Relaxed structures: amorphous Zr53Si39Ta8 oxide

A learned potential made each cell by melting and quenching, and DFT then relaxed it at 0 K.

A cell of the glass, with its volume free (O67Si13Ta2Zr18), relaxed in r2SCAN+rVV10:
100
Lattice="10.8935 0 0 0 10.8935 0 0 0 10.8935" pbc="T T T"
O 9.046 1.49 0.041
O 3.886 1.685 0.107
Si 4.149 4.88 0.283
O 2.855 9.875 0.276
O 6.63 0.585 0.353
O 7.611 6.695 0.432
O 7.799 3.976 0.561
Zr 1.208 6.289 0.745
O 3.521 6.221 0.927
O 10.4 7.121 1.152
O 5.325 8.822 1.216
Zr 7.503 2.143 1.426
O 8.492 9.088 1.383
O 4.184 3.951 1.622
O 10.648 3.532 1.781
O 1.744 8.008 1.789
O 4.363 0.087 1.938
Zr 0.103 9.401 1.99
Zr 6.921 7.93 2.066
Ta 4.045 1.924 2.222
O 2.06 2.41 2.397
O 1.725 5.1 2.425
Zr 3.376 9.133 2.357
O 5.838 2.287 2.471
Si 1.036 3.624 2.738
O 1.79 10.401 2.655
O 10.572 0.468 2.922
O 6.086 6.168 2.948
O 8.491 2.035 3.099
Zr 3.765 5.54 3.117
O 3.949 7.514 3.511
O 10.348 8.598 3.624
Si 9.39 0.994 3.907
O 7.424 8.301 3.941
O 3.606 1.384 4.014
O 4.97 4.366 4.209
O 5.953 10.413 4.238
Zr 1.493 0.716 4.27
O 0.922 3.651 4.357
Si 6.165 5.434 4.432
O 3.24 9.619 4.512
O 8.559 10.654 4.465
O 7.652 4.842 4.694
O 10.049 6.057 4.658
Si 7.306 9.696 4.751
O 2.868 5.771 5.032
Si 0.057 8.706 5.115
O 10.265 1.624 5.15
O 1.265 7.578 5.16
O 0.705 10.166 5.317
Zr 0.921 5.41 5.419
Zr 4.544 0.193 5.465
Si 8.894 5.39 5.549
Zr 3.305 7.883 5.52
O 5.677 6.388 5.718
O 2.625 0.864 6.172
O 9.954 8.46 6.346
O 7.959 2.556 6.429
O 9.903 4.362 6.437
O 7.295 9.46 6.354
O 5.586 1.392 6.571
O 4.582 9.286 6.722
O 8.28 6.249 6.813
Ta 9.752 2.168 7.023
O 0.778 2.212 7.339
Si 6.556 2.466 7.26
O 5.883 3.932 7.26
O 1.094 5.619 7.54
O 2.278 8.032 7.522
Zr 8.408 8.287 7.506
Si 2.019 1.225 7.618
Zr 5.808 5.804 7.678
O 9.284 0.665 7.941
O 3.818 6.021 8.015
Si 2.292 6.56 8.217
O 6.279 7.806 8.224
Si 5.268 9.102 8.201
Zr 9.826 5.253 8.446
O 3.146 2.027 8.5
O 1.648 10.788 8.459
O 6.915 2.043 8.777
O 9.656 3.227 8.766
O 9.712 7.201 8.898
O 5.97 10.396 8.932
O 7.715 5.301 9.098
O 4.085 8.969 9.32
O 8.39 9.375 9.271
Zr 7.858 0.47 9.514
Zr 1.917 9.196 9.55
O 1.846 6.976 9.75
Si 2.864 2.505 10.017
O 3.139 4.125 10.148
O 10.826 5.005 10.262
O 1.31 2.255 10.394
O 5.577 5.144 10.439
Si 7.218 5.246 10.644
Zr 10.428 2.996 10.729
Zr 9.267 8.113 10.678
O 0.12 9.286 10.699
Zr 4.834 10.435 10.819

A cell of the glass, with its volume free (O68Si12Ta4Zr17), relaxed in r2SCAN+rVV10:
101
Lattice="10.9653 0 0 0 10.9653 0 0 0 10.9653" pbc="T T T"
O 5.799 0.47 0.033
O 1.753 7.245 0.033
O 6.504 5.542 0.097
Si 8.887 8.329 0.596
Si 3.056 6.529 0.664
Zr 7.076 1.752 0.836
O 0.389 4.356 0.873
O 0.548 10.587 0.876
O 4.303 7.506 0.964
O 4.125 2.69 1.091
Zr 0.172 6.384 1.142
O 8.915 6.804 1.308
O 8.93 1.514 1.447
Ta 10.232 2.899 1.57
O 3.266 0.068 1.703
O 6.377 3.629 1.733
O 9.336 9.379 1.787
Zr 7.382 5.477 1.879
O 2.287 5.99 2.073
O 5.758 9.544 2.144
Si 10.89 9.752 2.095
Si 5.064 8.103 2.271
O 0.731 8.314 2.332
O 5.856 1.283 2.601
O 9.054 4.097 2.563
O 6.188 7.018 2.778
O 0.413 2.305 2.868
Ta 4.856 2.936 3.027
O 4.235 4.815 3.096
O 10.807 5.871 3.15
O 3.869 8.505 3.329
Zr 4.501 10.692 3.272
O 0.336 10.52 3.457
Si 2.769 5.393 3.595
O 3.525 1.83 3.762
O 7.706 5.498 3.998
Zr 1.844 8.622 4.078
Zr 1.506 1.149 4.152
Ta 9.616 5.056 4.293
O 6.058 3.243 4.504
O 2.186 4.196 4.508
O 2.682 10.431 4.489
O 2.385 6.639 4.616
Zr 6.895 7.064 4.993
O 7.576 1.101 5.074
O 7.588 8.89 5.111
O 9.372 6.718 5.339
O 5.302 10.601 5.29
Si 7.236 2.622 5.416
O 8.683 3.401 5.367
O 0.38 8.544 5.453
O 10.876 4.474 5.585
O 5.07 6.771 5.627
O 0.566 1.645 5.764
Zr 7.391 10.463 6.237
Si 10.477 7.481 6.254
Zr 1.857 5.01 6.451
Si 4.573 0.01 6.688
O 4.013 1.53 6.733
Zr 10.27 2.829 6.726
O 3.916 4.233 6.741
O 6.67 2.761 6.969
O 7.23 6.661 7.033
O 0.506 6.536 7.115
O 9.048 0.202 7.192
O 3.507 9.889 7.183
Zr 4.781 6.294 7.522
O 9.673 8.038 7.601
O 5.886 0.006 7.703
Ta 4.876 2.972 7.669
O 2.853 6.269 7.724
O 0.963 3.7 7.808
O 9.315 4.34 8.148
Si 8.114 7.578 8.056
O 7.435 9.045 8.082
O 9.928 2.05 8.618
O 5.678 4.701 8.629
O 4.78 8.031 8.588
Si 3.566 9.137 8.635
Si 9.303 0.543 8.748
O 2.041 8.755 8.89
Zr 0.534 7.537 9.106
O 4.216 2.573 9.4
Zr 7.79 4.688 9.383
O 8.238 6.692 9.372
O 10.54 10.696 9.443
Zr 10.812 3.819 9.627
O 7.986 0.416 9.684
Zr 6.415 9.981 9.669
O 4.239 10.107 9.765
O 2.043 0.689 9.92
O 0.134 5.776 9.855
O 6.754 2.957 10.186
Si 0.573 0.48 10.493
O 3.532 5.325 10.704
O 10.269 8.127 10.685
Zr 5.056 4.047 10.79
O 9.062 3.971 10.808
O 0.117 2.031 10.886
O 7.512 8.814 10.904
Zr 3.735 0.861 10.959

A cell of the glass, with its volume free (O65Si13Ta2Zr17), relaxed in r2SCAN+rVV10:
97
Lattice="10.9013 0 0 0 10.9013 0 0 0 10.9013" pbc="T T T"
Zr 4.144 0.35 0.1
O 10.31 9.489 0.094
O 6.164 0.379 0.204
O 9.175 3.038 0.162
O 2.38 2.308 0.324
Si 5.81 4.095 0.524
O 7.154 8.317 0.595
Zr 10.62 7.685 0.722
O 0.233 1.013 0.886
O 6.647 2.806 0.961
O 4.627 7.192 1.266
O 2.591 10.471 1.392
Si 1.226 2.109 1.518
Zr 2.932 8.454 1.463
O 8.334 1.132 1.586
O 4.423 1.303 1.844
O 5.1 4.702 1.845
O 8.475 4.611 1.902
O 0.275 3.373 1.958
O 9.286 7.121 2.021
Ta 9.183 2.805 2.209
O 1.005 8.152 2.295
Zr 6.381 1.095 2.384
Si 5.162 6.205 2.471
Zr 7.65 8.533 2.497
O 6.524 10.09 2.802
O 6.668 6.648 2.94
O 1.941 1.84 2.952
O 9.452 9.666 2.954
Zr 3.257 0.233 3.251
O 10.141 1.443 3.35
O 3.599 9.056 3.302
Zr 8.773 5.704 3.63
O 4.046 6.341 3.632
O 7.501 2.377 3.727
Si 9.664 0.027 3.936
O 9.649 3.846 3.974
O 10.732 6.09 4.09
Zr 0.019 8.04 4.094
O 4.988 0.888 4.188
Zr 0.778 3.506 4.365
O 8.643 7.78 4.459
O 0.013 10.329 4.86
O 8.419 0.307 4.955
Zr 3.684 7.725 4.983
O 2.417 4.377 5.068
O 2.555 10.889 5.103
O 1.661 8.003 5.153
Si 7.833 1.81 5.269
O 5.652 8.068 5.345
O 0.802 1.928 5.509
O 7.908 5.464 5.506
Si 1.118 0.382 5.682
Si 4.999 0.996 5.787
O 6.46 1.643 6.145
Zr 7.353 7.489 6.09
O 8.754 2.68 6.229
O 4.025 2.044 6.521
O 0.343 4.333 6.454
O 4.89 10.466 6.553
Zr 9.276 4.505 6.8
O 3.649 6.536 6.768
Zr 2.314 4.685 7.024
O 9.595 6.665 7.083
O 0.967 0.034 7.228
O 8.203 8.882 7.441
O 4.686 4.514 7.595
O 6.38 6.566 7.626
Si 4.853 6.123 7.85
O 2.995 9.444 8.108
Si 4.488 10.118 8.08
Zr 4.972 2.647 8.203
Ta 9.565 7.995 8.304
Si 1.473 9.926 8.349
O 0.428 8.685 8.359
O 1.499 5.8 8.567
O 2.746 3.247 8.712
O 8.921 4.488 8.733
O 5.594 9.163 8.723
O 4.325 0.654 8.928
O 6.755 2.345 8.958
O 4.455 6.517 9.359
O 9.5 0.613 9.694
O 1.303 10.753 9.742
O 9.074 7.181 9.915
Si 1.469 5.962 10.15
Si 2.955 3.52 10.289
Zr 5.625 7.899 10.31
Zr 7.822 1.509 10.41
O 4.61 3.425 10.408
Si 10.763 0.062 10.532
Zr 8.802 5.026 10.59
O 6.716 5.204 10.662
O 10.874 5.696 10.825
O 1.759 7.439 10.814
O 2.443 4.897 10.9
O 4.172 9.247 10.869

A cell of the glass, with its volume free (O67Si13Ta2Zr18), relaxed in r2SCAN+rVV10:
100
Lattice="11.0173 0 0 0 11.0173 0 0 0 11.0173" pbc="T T T"
O 6.352 3.103 0.124
O 8.883 7.31 0.066
O 3.244 0.336 0.468
O 2.868 6 0.536
Ta 1.489 0.836 0.599
Si 6.447 0.12 1.059
O 8.226 4.281 1.088
Si 1.585 6.885 1.054
Zr 9.601 5.841 1.191
O 6.407 7.271 1.157
O 5.439 9.894 1.296
Zr 3.421 9.613 1.707
O 7.773 10.409 1.705
O 10.237 8.641 1.845
Zr 4.481 6.539 1.885
O 5.819 1.27 2.029
O 1.412 10.327 1.995
Zr 6.419 3.239 2.126
O 0.538 6.103 2.053
O 2.308 7.804 2.219
O 5.385 4.892 2.35
O 1.191 1.844 2.393
Zr 6.721 8.745 2.606
O 4.743 8.274 2.896
O 8.119 1.973 3.003
O 8.925 6.419 3.04
O 10.317 3.578 3.31
Si 10.038 9.177 3.31
Si 0.828 3.016 3.505
O 3.341 10.819 3.532
O 10.249 10.806 3.524
O 1.85 4.233 3.571
O 4.588 2.725 3.694
Zr 1.331 0.18 3.813
O 3.483 6.066 3.762
Si 8.9 3.056 3.932
O 7.763 4.262 3.887
Zr 1.493 6.418 3.933
O 8.523 9.061 3.858
O 6.372 10.417 4.016
Zr 8.23 0.198 4.292
Zr 4.938 0.832 4.265
Si 8.097 5.873 4.285
O 0.228 8.537 4.286
O 6.773 6.857 4.443
O 0.934 1.982 4.792
Zr 3.796 4.287 4.793
O 9.169 2.212 5.268
O 0.643 5.788 5.513
O 6.575 1.577 5.565
O 8.858 5.754 5.678
O 2.164 8.115 5.711
O 5.472 4.056 5.818
O 4.829 7.946 5.785
Si 0.765 8.98 5.848
O 1.158 10.559 5.792
O 3.911 0.78 6.027
Si 6.348 7.404 6.007
O 2.499 3.475 6.129
O 9 10.822 6.108
O 3.25 5.906 6.414
O 7.265 8.66 6.373
Si 3.483 7.504 6.52
Si 6.168 2.845 6.578
O 10.705 8.594 6.935
Zr 1.52 1.794 6.961
O 6.511 6.211 7.063
Zr 8.774 1.521 7.243
O 7.598 3.302 7.258
Zr 1.436 5.046 7.255
Si 4.263 0.905 7.631
Zr 8.392 5.399 7.599
Zr 8.808 9.126 7.562
O 10.629 1.649 7.811
O 5.213 2.236 7.754
O 10.351 4.78 7.95
O 3.488 8.071 8.042
O 7.647 0.079 8.18
O 2.776 1.001 8.253
O 1.411 3.314 8.288
O 5.053 10.717 8.346
O 8.508 7.226 8.429
O 2.072 5.977 8.9
Si 6.447 10.574 9.151
O 9.356 9.587 9.396
Zr 10.78 3.405 9.547
O 6.643 8.997 9.458
O 7.552 5.091 9.649
Ta 3.38 7.103 9.697
O 8.789 2.79 9.791
O 5.071 6.422 9.9
Zr 7.061 7.156 10.078
O 6.527 0.444 10.506
Si 7.723 3.751 10.578
O 0.426 10.684 10.646
O 1.033 2.404 10.752
O 10.608 4.844 10.846
O 0.876 7.601 10.819
Zr 10.396 8.983 10.872
O 3.483 8.48 11

A cell of the glass, with its volume free (O65Si13Ta2Zr17), relaxed in r2SCAN+rVV10:
97
Lattice="11.0337 0 0 0 11.0337 0 0 0 11.0337" pbc="T T T"
O 4.464 1.767 0.092
O 7.133 1.41 0.153
O 0.536 2.673 0.284
Zr 2.48 9.821 0.324
Si 5.941 8.241 0.43
O 0.722 10.761 0.385
O 4.297 8.264 0.477
O 7.958 3.818 0.778
Zr 6.53 5.318 1.139
O 9.436 1.142 1.332
O 4.552 5.431 1.427
Si 0.306 7.651 1.369
O 1.909 8.108 1.483
Si 4.11 1.446 1.65
O 3.25 0.054 1.726
O 0.254 6.113 1.909
O 6.245 7.523 1.871
Zr 7.598 1.931 1.979
O 3.455 2.766 2.28
Zr 3.892 7.297 2.35
O 10.456 8.51 2.449
O 5.478 1.02 2.507
O 6.313 3.641 2.871
O 7.745 5.694 3.001
O 2.498 5.753 3.208
Zr 4.119 4.355 3.262
Si 0.87 5.813 3.387
O 4.318 8.935 3.382
O 8.874 3.358 3.499
O 8.132 0.797 3.56
O 5.051 6.203 3.728
Si 7.543 4.29 3.789
O 7.707 9.047 3.769
O 0.272 4.442 3.938
O 11.01 1.835 4.041
Si 10.963 8.588 4.016
Zr 6.806 7.292 4.088
O 1.044 9.738 4.082
Zr 4.473 10.763 4.122
O 2.889 0.92 4.431
Si 10.314 3.233 4.366
O 0.489 7.079 4.364
Ta 8.188 10.528 4.861
Zr 1.118 0.478 4.994
O 9.846 9.027 5.143
O 4.015 3.915 5.156
O 6.298 10.795 5.181
O 7.188 4.355 5.334
O 8.335 6.655 5.602
O 5.844 7.784 5.689
O 9.897 3.542 5.932
O 9.429 0.6 6.079
O 4.067 10.311 6.092
O 0.798 1.798 6.622
Si 3.678 4.531 6.591
O 3.569 6.155 6.625
O 7.904 9.714 6.733
Zr 8.483 4.841 6.83
Zr 5.854 9.36 6.807
Zr 8.981 8.024 6.884
O 2.183 3.987 6.998
O 1.398 10.379 6.952
Zr 9.891 1.789 7.56
Si 1.775 2.576 7.632
O 4.654 4.009 7.747
O 9.806 6.238 7.766
O 8.361 3.094 7.858
O 4.001 8.545 7.853
Si 3.613 6.992 8.02
Zr 3.332 10.535 8.032
O 7.126 7.792 8.117
O 10.644 8.648 8.06
O 2.969 1.667 8.251
Si 0.532 9.969 8.281
O 5.477 10.742 8.263
O 7.354 5.226 8.639
O 2.166 6.798 8.743
O 0.603 2.904 8.76
O 10.716 0.188 8.871
O 4.882 6.418 8.882
Si 6.493 6.564 8.967
O 6.013 2.082 9.051
Zr 0.235 6.798 9.15
O 1.763 9.583 9.277
Zr 4.379 3.294 9.572
O 9.275 1.881 9.711
Zr 7.544 3.109 9.831
O 2.564 3.954 10.138
O 0.102 5.067 10.104
O 3.83 10.586 10.09
Zr 5.734 0.295 10.156
Si 0.982 3.739 10.17
O 5.841 4.261 10.528
O 6.644 6.938 10.604
O 10.881 7.775 10.867
Ta 10.557 1.12 10.957
O 6.546 9.623 10.983

A cell of the glass, with its volume free (O68Si12Ta4Zr17), relaxed in r2SCAN+rVV10:
101
Lattice="11.2917 0 0 0 11.2917 0 0 0 11.2917" pbc="T T T"
Si 8.011 9.692 0.068
O 8.693 11.125 0.081
O 4.765 7.252 0.404
O 0.081 11.011 0.352
Si 1.871 2.397 0.451
O 8.909 8.4 0.589
O 6.537 9.356 0.722
O 9.216 2.744 0.843
O 1.978 6.596 0.844
Zr 6.193 5.82 1.048
O 8.545 5.873 1.133
O 2.084 0.913 1.294
O 2.154 3.533 1.524
Si 0.776 0.013 1.844
O 4.681 4.752 1.847
Zr 2.436 8.396 1.829
O 3.969 9.71 1.848
Zr 4.31 0.47 2.014
O 5.26 2.165 2.122
O 7.047 4.141 2.205
Zr 9.247 4.096 2.281
O 11.114 4.878 2.307
Zr 1.712 5.247 2.414
O 6.666 7.047 2.502
O 1.197 9.916 2.5
Zr 8.735 7.518 2.603
Si 5.559 3.628 2.663
Zr 5.553 8.733 2.735
O 11.092 0.899 2.774
O 3.943 7.429 2.884
O 5.921 10.869 3.084
O 8.581 0.306 3.185
O 1.482 7.276 3.403
O 10.246 8.437 3.435
O 7.623 9.135 3.499
O 3.155 0.6 3.67
O 8.908 5.776 3.708
Si 9.816 1.18 3.786
O 9.439 2.742 3.791
Si 7.385 10.727 3.798
O 5.353 3.681 4.272
O 2.776 5.229 4.256
Zr 3.331 7.258 4.795
Zr 0.334 8.282 4.785
O 5.219 8.401 4.893
O 2.394 9.198 4.932
O 10.182 0.626 5.28
O 11.114 4.48 5.274
Zr 2.921 11.07 5.374
O 7.215 11.124 5.35
O 2.375 2.744 5.5
Zr 3.989 4.179 5.565
Zr 9.163 5.381 5.676
O 10.209 7.124 5.957
O 4.472 6.156 6.081
O 7.391 6.102 6.158
O 1.702 7.095 6.221
O 4.677 11.155 6.231
Ta 0.866 3.44 6.326
O 11.108 9.585 6.329
Si 6.189 0.325 6.502
Zr 6.093 7.497 6.536
O 1.441 0.189 6.68
O 6.297 1.916 6.733
Ta 10.909 0.223 7.031
O 7.86 8.616 7.145
O 11.11 2.167 7.182
O 8.993 4.059 7.21
O 4.528 3.705 7.422
O 1.788 4.699 7.391
Si 1.622 6.311 7.634
Zr 10.212 8.239 7.67
O 6.703 10.93 7.873
Si 5.628 2.714 8.006
O 9.382 10.399 7.999
Si 7.85 9.867 8.182
O 0.166 6.623 8.309
O 5.366 7.995 8.34
Si 8.455 3.605 8.659
O 6.822 3.505 8.761
O 4.901 1.595 8.936
O 2.585 6.733 8.875
O 11.26 0.351 9.055
O 0.466 9.005 9.12
O 9.068 2.211 9.207
O 9.141 7.678 9.209
O 2.764 11.27 9.501
O 8.884 4.796 9.715
O 7.482 9.471 9.758
Ta 1.117 10.523 10.048
Si 3.891 1.08 10.073
Zr 1.248 7.258 10.28
Zr 5.704 8.199 10.272
O 6.959 6.662 10.527
O 3.038 2.361 10.613
Ta 9.044 6.433 10.591
Zr 9.877 1.455 10.852
O 10.865 6.461 10.986
O 0.43 2.325 11.076
O 1.928 9.035 11.161
O 4.62 0.341 11.281
